Relaxed structures: YLuZn2P2O2

In YLuZn2P2O2, every Zn atom was replaced by Mg or Cd. Each began in the structure of YLuZn2P2O2, and the atoms and the lattice relaxed within its symmetry.

YLuMg2P2O2 (P2/m), relaxed in PBEsol (VASP):
{"group": "P2/m", "cell": {"a": 6.869, "b": 3.966, "c": 10.25, "beta": 102.92}, "sites": [["Lu", "2n", 0.3796, 0.5, 0.634], ["Mg", "2m", 0.3025, 0, 0.9067], ["Mg", "2n", 0.1982, 0.5, 0.0936], ["O", "2m", 0.1988, 0, 0.5846], ["O", "2n", 0.3093, 0.5, 0.4173], ["P", "2m", 0.3937, 0, 0.1779], ["P", "2n", 0.1086, 0.5, 0.8229], ["Y", "2m", 0.1232, 0, 0.3651]]}

YLuCd2P2O2 (P2/m), relaxed in PBEsol (VASP):
{"group": "P2/m", "cell": {"a": 6.892, "b": 3.982, "c": 10.511, "beta": 102.63}, "sites": [["Cd", "2m", 0.302, 0, 0.9111], ["Cd", "2n", 0.1967, 0.5, 0.0945], ["Lu", "2n", 0.3779, 0.5, 0.6293], ["O", "2m", 0.1979, 0, 0.5809], ["O", "2n", 0.3104, 0.5, 0.4196], ["P", "2m", 0.3997, 0, 0.1896], ["P", "2n", 0.1068, 0.5, 0.8108], ["Y", "2m", 0.1237, 0, 0.3681]]}

YLuCd2P2O2 (P2/m), held on the lattice of YLuZn2P2O2, relaxed in r2SCAN (VASP):
{"group": "P2/m", "cell": {"a": 6.669, "b": 3.852, "c": 10.278, "beta": 102.45}, "sites": [["Cd", "2m", 0.3028, 0, 0.9146], ["Cd", "2n", 0.1958, 0.5, 0.0918], ["Lu", "2n", 0.3779, 0.5, 0.6323], ["O", "2m", 0.1979, 0, 0.5831], ["O", "2n", 0.3095, 0.5, 0.4181], ["P", "2m", 0.401, 0, 0.191], ["P", "2n", 0.1069, 0.5, 0.81], ["Y", "2m", 0.1227, 0, 0.3657]]}

YLuCd2P2O2 (P2/m), held on the lattice of YLuZn2P2O2, relaxed in PBEsol (VASP):
{"group": "P2/m", "cell": {"a": 6.624, "b": 3.827, "c": 10.182, "beta": 102.54}, "sites": [["Cd", "2m", 0.3028, 0, 0.9155], ["Cd", "2n", 0.1953, 0.5, 0.0916], ["Lu", "2n", 0.3784, 0.5, 0.6328], ["O", "2m", 0.198, 0, 0.5838], ["O", "2n", 0.3089, 0.5, 0.4176], ["P", "2m", 0.4017, 0, 0.1923], ["P", "2n", 0.107, 0.5, 0.8086], ["Y", "2m", 0.1223, 0, 0.3654]]}
